Relaxed structures from a DFT study of SiHI adsorbed on Si-terminated IrSi(011) (axes b < a < c)

They can include metastable forms and reference structures, such as a clean host or a free molecule. Learned potentials proposed many of the starting structures, and made any amorphous part.

A slab (HIIr48Si49), relaxed in rev-vdW-DF2 with the first 48 atoms held:
99
Lattice="13.176 0 0 -5.5698 11.9409 0 0 0 22.5" pbc="T T F"
Si 6.923 2.416 6
Si -0.296 2.818 6
Si 2.237 5.401 6
Si 8.194 5.803 6
Si -2.449 8.386 6
Si 3.507 8.788 6
Si 6.04 11.371 6
Si -1.179 11.774 6
Ir 0.398 0.6 6.788
Ir 4.62 2.107 6.788
Ir 8.888 3.585 6.788
Ir -0.066 5.092 6.788
Ir 4.201 6.571 6.788
Ir 8.423 8.078 6.788
Ir -0.485 9.556 6.788
Ir 3.737 11.063 6.788
Ir 6.696 0.194 7.05
Ir 10.963 1.672 7.05
Ir 2.009 3.179 7.05
Ir 6.277 4.657 7.05
Ir -2.677 6.164 7.05
Ir 1.59 7.643 7.05
Ir 5.812 9.15 7.05
Ir -3.096 10.628 7.05
Si 2.703 0.961 7.837
Si 8.66 1.364 7.837
Si 11.193 3.947 7.837
Si 3.973 4.349 7.837
Si 6.506 6.932 7.837
Si -0.713 7.334 7.837
Si 1.82 9.917 7.837
Si 7.777 10.319 7.837
Si 12.434 0.724 8.916
Si 5.215 1.126 8.916
Si 7.747 3.709 8.916
Si 0.528 4.111 8.916
Si 3.061 6.694 8.916
Si 9.018 7.096 8.916
Si -1.625 9.68 8.916
Si 4.331 10.082 8.916
Ir 10.131 0.415 9.704
Ir 1.222 1.894 9.704
Ir 5.444 3.401 9.704
Ir 9.712 4.879 9.704
Ir 0.758 6.386 9.704
Ir 5.025 7.864 9.704
Ir -3.929 9.371 9.704
Ir 0.339 10.849 9.704
Ir 7.526 1.504 9.916
Ir -1.372 2.987 9.918
Ir 2.833 4.49 9.916
Ir 7.112 5.956 9.908
Ir -1.831 7.489 9.94
Ir 2.428 8.949 9.909
Ir 6.637 10.453 9.906
Ir -2.266 11.934 9.949
Si 3.506 2.288 10.742
Si 9.51 2.654 10.739
Si 4.822 5.638 10.743
Si 7.314 8.241 10.732
Si 0.133 8.634 10.741
Si 2.635 11.228 10.748
Si -4.575 11.619 10.721
Si -1.184 5.263 10.763
Si 0.124 2.144 11.879
Si 6.145 2.506 11.883
Si 8.615 5.126 11.88
Si 1.441 5.486 11.884
Si 3.9 8.113 11.88
Si -3.223 8.466 11.869
Si -0.754 11.096 11.861
Si 5.274 11.452 11.882
Ir 6.851 0.286 12.599
Ir 11 1.845 12.58
Ir 2.161 3.283 12.614
Ir 6.298 4.846 12.595
Ir -2.524 6.261 12.622
Ir 1.566 7.839 12.556
Ir 5.96 9.232 12.585
Ir -3.023 10.777 12.689
Ir 4.199 1.349 12.785
Ir 8.384 2.877 12.798
Ir -0.488 4.327 12.823
Ir 3.678 5.873 12.793
Ir 8.007 7.32 12.769
Ir 3.323 10.304 12.811
Ir 7.522 11.813 12.807
Ir -0.993 8.834 13.067
Si 9.117 0.648 13.411
Si 1.852 1.083 13.425
Si 4.422 3.628 13.407
Si 10.354 4.037 13.426
Si 5.661 7.032 13.413
Si 1.021 10.028 13.436
Si -0.27 6.589 13.474
Si 8.174 9.585 13.499
Si -2.158 10.011 14.71
H -1.549 10.833 15.802
I -4.203 9.097 16.108

A slab (HIIr48Si49), relaxed in rev-vdW-DF2 with the first 48 atoms held:
99
Lattice="13.176 0 0 -5.5698 11.9409 0 0 0 22.5" pbc="T T F"
Si 6.923 2.416 6
Si -0.296 2.818 6
Si 2.237 5.401 6
Si 8.194 5.803 6
Si -2.449 8.386 6
Si 3.507 8.788 6
Si 6.04 11.371 6
Si -1.179 11.774 6
Ir 0.398 0.6 6.788
Ir 4.62 2.107 6.788
Ir 8.888 3.585 6.788
Ir -0.066 5.092 6.788
Ir 4.201 6.571 6.788
Ir 8.423 8.078 6.788
Ir -0.485 9.556 6.788
Ir 3.737 11.063 6.788
Ir 6.696 0.194 7.05
Ir 10.963 1.672 7.05
Ir 2.009 3.179 7.05
Ir 6.277 4.657 7.05
Ir -2.677 6.164 7.05
Ir 1.59 7.643 7.05
Ir 5.812 9.15 7.05
Ir -3.096 10.628 7.05
Si 2.703 0.961 7.837
Si 8.66 1.364 7.837
Si 11.193 3.947 7.837
Si 3.973 4.349 7.837
Si 6.506 6.932 7.837
Si -0.713 7.334 7.837
Si 1.82 9.917 7.837
Si 7.777 10.319 7.837
Si 12.434 0.724 8.916
Si 5.215 1.126 8.916
Si 7.747 3.709 8.916
Si 0.528 4.111 8.916
Si 3.061 6.694 8.916
Si 9.018 7.096 8.916
Si -1.625 9.68 8.916
Si 4.331 10.082 8.916
Ir 10.131 0.415 9.704
Ir 1.222 1.894 9.704
Ir 5.444 3.401 9.704
Ir 9.712 4.879 9.704
Ir 0.758 6.386 9.704
Ir 5.025 7.864 9.704
Ir -3.929 9.371 9.704
Ir 0.339 10.849 9.704
Ir -1.376 2.97 9.917
Ir 2.838 4.498 9.905
Ir 7.114 5.964 9.912
Ir -1.847 7.48 9.918
Ir 2.423 8.94 9.906
Ir 6.649 10.466 9.918
Ir 3.32 0.021 9.958
Ir 7.526 1.492 9.965
Si 3.513 2.298 10.71
Si -1.174 5.26 10.739
Si 4.818 5.645 10.747
Si 7.316 8.248 10.742
Si 0.134 8.62 10.736
Si 2.655 11.211 10.718
Si 9.52 2.653 10.752
Si -4.543 11.595 10.772
Si 0.114 2.13 11.883
Si 6.136 2.502 11.865
Si 8.604 5.132 11.881
Si 1.459 5.468 11.879
Si 3.917 8.129 11.881
Si -3.24 8.49 11.885
Si -0.786 11.099 11.863
Si 5.264 11.473 11.877
Ir 2.194 3.24 12.548
Ir 10.994 1.862 12.623
Ir 6.293 4.842 12.583
Ir -2.519 6.263 12.589
Ir 1.615 7.805 12.581
Ir 5.962 9.258 12.589
Ir -3.072 10.801 12.656
Ir 6.793 0.297 12.755
Ir 8.376 2.881 12.797
Ir -0.479 4.323 12.79
Ir 3.692 5.876 12.814
Ir 7.997 7.319 12.798
Ir -0.991 8.848 12.8
Ir 3.302 10.328 12.804
Ir 7.493 11.839 12.831
Ir 4.181 1.332 12.977
Si 9.138 0.649 13.427
Si 4.41 3.664 13.41
Si 10.353 4.054 13.416
Si -0.265 6.601 13.41
Si 5.669 7.041 13.415
Si 8.216 9.592 13.435
Si 0.997 9.958 13.409
Si 1.844 1.055 13.469
Si 5.602 0.689 14.74
H -0.374 11.543 15.69
I 6.556 2.435 16.258

A slab (HIIr48Si49), relaxed in rev-vdW-DF2 with the first 48 atoms held:
99
Lattice="13.176 0 0 -5.5698 11.9409 0 0 0 22.5" pbc="T T F"
Si 6.923 2.416 6
Si -0.296 2.818 6
Si 2.237 5.401 6
Si 8.194 5.803 6
Si -2.449 8.386 6
Si 3.507 8.788 6
Si 6.04 11.371 6
Si -1.179 11.774 6
Ir 0.398 0.6 6.788
Ir 4.62 2.107 6.788
Ir 8.888 3.585 6.788
Ir -0.066 5.092 6.788
Ir 4.201 6.571 6.788
Ir 8.423 8.078 6.788
Ir -0.485 9.556 6.788
Ir 3.737 11.063 6.788
Ir 6.696 0.194 7.05
Ir 10.963 1.672 7.05
Ir 2.009 3.179 7.05
Ir 6.277 4.657 7.05
Ir -2.677 6.164 7.05
Ir 1.59 7.643 7.05
Ir 5.812 9.15 7.05
Ir -3.096 10.628 7.05
Si 2.703 0.961 7.837
Si 8.66 1.364 7.837
Si 11.193 3.947 7.837
Si 3.973 4.349 7.837
Si 6.506 6.932 7.837
Si -0.713 7.334 7.837
Si 1.82 9.917 7.837
Si 7.777 10.319 7.837
Si 12.434 0.724 8.916
Si 5.215 1.126 8.916
Si 7.747 3.709 8.916
Si 0.528 4.111 8.916
Si 3.061 6.694 8.916
Si 9.018 7.096 8.916
Si -1.625 9.68 8.916
Si 4.331 10.082 8.916
Ir 10.131 0.415 9.704
Ir 1.222 1.894 9.704
Ir 5.444 3.401 9.704
Ir 9.712 4.879 9.704
Ir 0.758 6.386 9.704
Ir 5.025 7.864 9.704
Ir -3.929 9.371 9.704
Ir 0.339 10.849 9.704
Ir 3.313 0.001 9.918
Ir 7.518 1.501 9.916
Ir -1.372 2.98 9.918
Ir 7.122 5.966 9.905
Ir -1.854 7.467 9.906
Ir 6.643 10.46 9.912
Ir 2.861 4.511 9.958
Ir 2.416 8.943 9.966
Si 9.508 2.652 10.739
Si -1.176 5.258 10.736
Si 4.843 5.648 10.708
Si 7.324 8.245 10.746
Si 0.106 8.637 10.718
Si -4.549 11.609 10.741
Si 3.497 2.277 10.771
Si 2.624 11.242 10.751
Si 0.131 2.143 11.885
Si 6.125 2.494 11.882
Si 8.582 5.124 11.879
Si 1.458 5.471 11.863
Si 3.916 8.108 11.866
Si -3.221 8.476 11.881
Si -0.76 11.11 11.877
Si 5.258 11.457 11.881
Ir 6.252 4.847 12.546
Ir 6.853 0.3 12.621
Ir 10.984 1.855 12.588
Ir -2.542 6.253 12.581
Ir 5.971 9.239 12.581
Ir -3.063 10.806 12.588
Ir 2.154 3.272 12.655
Ir 4.198 1.344 12.83
Ir 8.364 2.883 12.789
Ir -0.495 4.332 12.799
Ir 8.008 7.32 12.813
Ir 1.642 7.772 12.762
Ir -0.968 8.848 12.804
Ir 3.314 10.299 12.793
Ir 7.496 11.831 12.797
Ir 3.682 5.84 12.973
Si 9.111 0.645 13.415
Si 1.857 1.05 13.434
Si 10.338 4.04 13.41
Si -0.329 6.603 13.409
Si 5.699 7.035 13.41
Si 8.228 9.604 13.414
Si 0.97 10.046 13.428
Si 4.42 3.607 13.468
Si 2.501 6.848 14.742
H 1.686 6.015 15.685
I 3.695 8.425 16.274

A slab (HIIr48Si49), relaxed in rev-vdW-DF2 with the first 48 atoms held:
99
Lattice="13.176 0 0 -5.5698 11.9409 0 0 0 22.5" pbc="T T F"
Si 6.923 2.416 6
Si -0.296 2.818 6
Si 2.237 5.401 6
Si 8.194 5.803 6
Si -2.449 8.386 6
Si 3.507 8.788 6
Si 6.04 11.371 6
Si -1.179 11.774 6
Ir 0.398 0.6 6.788
Ir 4.62 2.107 6.788
Ir 8.888 3.585 6.788
Ir -0.066 5.092 6.788
Ir 4.201 6.571 6.788
Ir 8.423 8.078 6.788
Ir -0.485 9.556 6.788
Ir 3.737 11.063 6.788
Ir 6.696 0.194 7.05
Ir 10.963 1.672 7.05
Ir 2.009 3.179 7.05
Ir 6.277 4.657 7.05
Ir -2.677 6.164 7.05
Ir 1.59 7.643 7.05
Ir 5.812 9.15 7.05
Ir -3.096 10.628 7.05
Si 2.703 0.961 7.837
Si 8.66 1.364 7.837
Si 11.193 3.947 7.837
Si 3.973 4.349 7.837
Si 6.506 6.932 7.837
Si -0.713 7.334 7.837
Si 1.82 9.917 7.837
Si 7.777 10.319 7.837
Si 12.434 0.724 8.916
Si 5.215 1.126 8.916
Si 7.747 3.709 8.916
Si 0.528 4.111 8.916
Si 3.061 6.694 8.916
Si 9.018 7.096 8.916
Si -1.625 9.68 8.916
Si 4.331 10.082 8.916
Ir 10.131 0.415 9.704
Ir 1.222 1.894 9.704
Ir 5.444 3.401 9.704
Ir 9.712 4.879 9.704
Ir 0.758 6.386 9.704
Ir 5.025 7.864 9.704
Ir -3.929 9.371 9.704
Ir 0.339 10.849 9.704
Ir 3.312 0 9.918
Ir 7.516 1.501 9.915
Ir -1.372 2.978 9.918
Ir 7.128 5.965 9.903
Ir -1.855 7.465 9.905
Ir 6.64 10.458 9.902
Ir 2.865 4.523 9.974
Ir 2.409 8.934 9.979
Si 9.506 2.65 10.736
Si -1.183 5.259 10.733
Si 4.87 5.643 10.686
Si 7.325 8.243 10.737
Si 0.106 8.628 10.726
Si 2.619 11.243 10.74
Si -4.551 11.606 10.733
Si 3.494 2.276 10.767
Si 0.118 2.125 11.887
Si 6.118 2.482 11.882
Si 8.569 5.105 11.884
Si 1.415 5.478 11.862
Si 3.89 8.074 11.872
Si -3.228 8.455 11.884
Si -0.766 11.088 11.877
Si 5.242 11.438 11.874
Ir 5.954 9.216 12.539
Ir 6.842 0.285 12.612
Ir 10.975 1.836 12.58
Ir 2.13 3.241 12.649
Ir 6.241 4.825 12.557
Ir -2.554 6.24 12.579
Ir -3.075 10.782 12.573
Ir 4.189 1.324 12.815
Ir 8.359 2.862 12.787
Ir -0.511 4.322 12.793
Ir 3.626 5.765 12.838
Ir 7.983 7.296 12.8
Ir -0.964 8.835 12.808
Ir 3.303 10.283 12.771
Ir 7.48 11.803 12.783
Ir 1.654 7.772 12.914
Si 9.104 0.619 13.413
Si 1.842 1.026 13.419
Si 10.327 4.022 13.41
Si -0.342 6.585 13.432
Si 8.205 9.577 13.403
Si 4.415 3.582 13.468
Si 5.671 7.004 13.453
Si 0.969 10.043 13.453
Si 2.67 6.733 14.729
H 1.97 6.043 15.858
I 4.661 7.741 16.067

A slab (HIIr48Si49), relaxed in rev-vdW-DF2 with the first 48 atoms held:
99
Lattice="13.176 0 0 -5.5698 11.9409 0 0 0 22.5" pbc="T T F"
Si 6.923 2.416 6
Si -0.296 2.818 6
Si 2.237 5.401 6
Si 8.194 5.803 6
Si -2.449 8.386 6
Si 3.507 8.788 6
Si 6.04 11.371 6
Si -1.179 11.774 6
Ir 0.398 0.6 6.788
Ir 4.62 2.107 6.788
Ir 8.888 3.585 6.788
Ir -0.066 5.092 6.788
Ir 4.201 6.571 6.788
Ir 8.423 8.078 6.788
Ir -0.485 9.556 6.788
Ir 3.737 11.063 6.788
Ir 6.696 0.194 7.05
Ir 10.963 1.672 7.05
Ir 2.009 3.179 7.05
Ir 6.277 4.657 7.05
Ir -2.677 6.164 7.05
Ir 1.59 7.643 7.05
Ir 5.812 9.15 7.05
Ir -3.096 10.628 7.05
Si 2.703 0.961 7.837
Si 8.66 1.364 7.837
Si 11.193 3.947 7.837
Si 3.973 4.349 7.837
Si 6.506 6.932 7.837
Si -0.713 7.334 7.837
Si 1.82 9.917 7.837
Si 7.777 10.319 7.837
Si 12.434 0.724 8.916
Si 5.215 1.126 8.916
Si 7.747 3.709 8.916
Si 0.528 4.111 8.916
Si 3.061 6.694 8.916
Si 9.018 7.096 8.916
Si -1.625 9.68 8.916
Si 4.331 10.082 8.916
Ir 10.131 0.415 9.704
Ir 1.222 1.894 9.704
Ir 5.444 3.401 9.704
Ir 9.712 4.879 9.704
Ir 0.758 6.386 9.704
Ir 5.025 7.864 9.704
Ir -3.929 9.371 9.704
Ir 0.339 10.849 9.704
Ir -1.378 2.97 9.903
Ir 2.84 4.493 9.913
Ir 7.112 5.957 9.897
Ir -1.846 7.476 9.92
Ir 2.426 8.947 9.915
Ir 6.642 10.454 9.911
Ir -2.26 11.929 9.911
Ir 7.534 1.509 9.971
Si 3.504 2.275 10.726
Si -1.174 5.252 10.739
Si 4.823 5.641 10.741
Si 7.315 8.235 10.74
Si 0.138 8.622 10.741
Si 2.643 11.219 10.733
Si -4.553 11.606 10.742
Si 9.511 2.66 10.752
Si 6.128 2.52 11.848
Si 5.279 11.436 11.844
Si 0.117 2.14 11.872
Si 8.592 5.087 11.899
Si 1.451 5.477 11.886
Si 3.913 8.109 11.884
Si -3.241 8.466 11.882
Si -0.773 11.094 11.874
Ir 10.981 1.872 12.553
Ir 2.16 3.262 12.585
Ir 6.303 4.848 12.57
Ir -2.543 6.234 12.581
Ir 1.61 7.817 12.596
Ir 5.956 9.237 12.591
Ir -3.081 10.808 12.594
Ir 6.774 0.296 12.751
Ir 4.186 1.354 12.767
Ir -0.499 4.323 12.803
Ir 3.684 5.852 12.802
Ir 8 7.31 12.796
Ir -1.002 8.839 12.793
Ir 3.296 10.314 12.811
Ir 7.489 11.837 12.8
Ir 8.344 2.819 12.999
Si 9.247 0.589 13.44
Si 1.858 1.062 13.423
Si -0.282 6.605 13.402
Si 5.661 7.019 13.421
Si 8.215 9.591 13.407
Si 0.969 9.986 13.448
Si 4.401 3.64 13.471
Si 10.346 4.034 13.463
Si 7.055 1.661 14.667
H 7.588 1.051 15.938
I 5.161 2.967 16.006
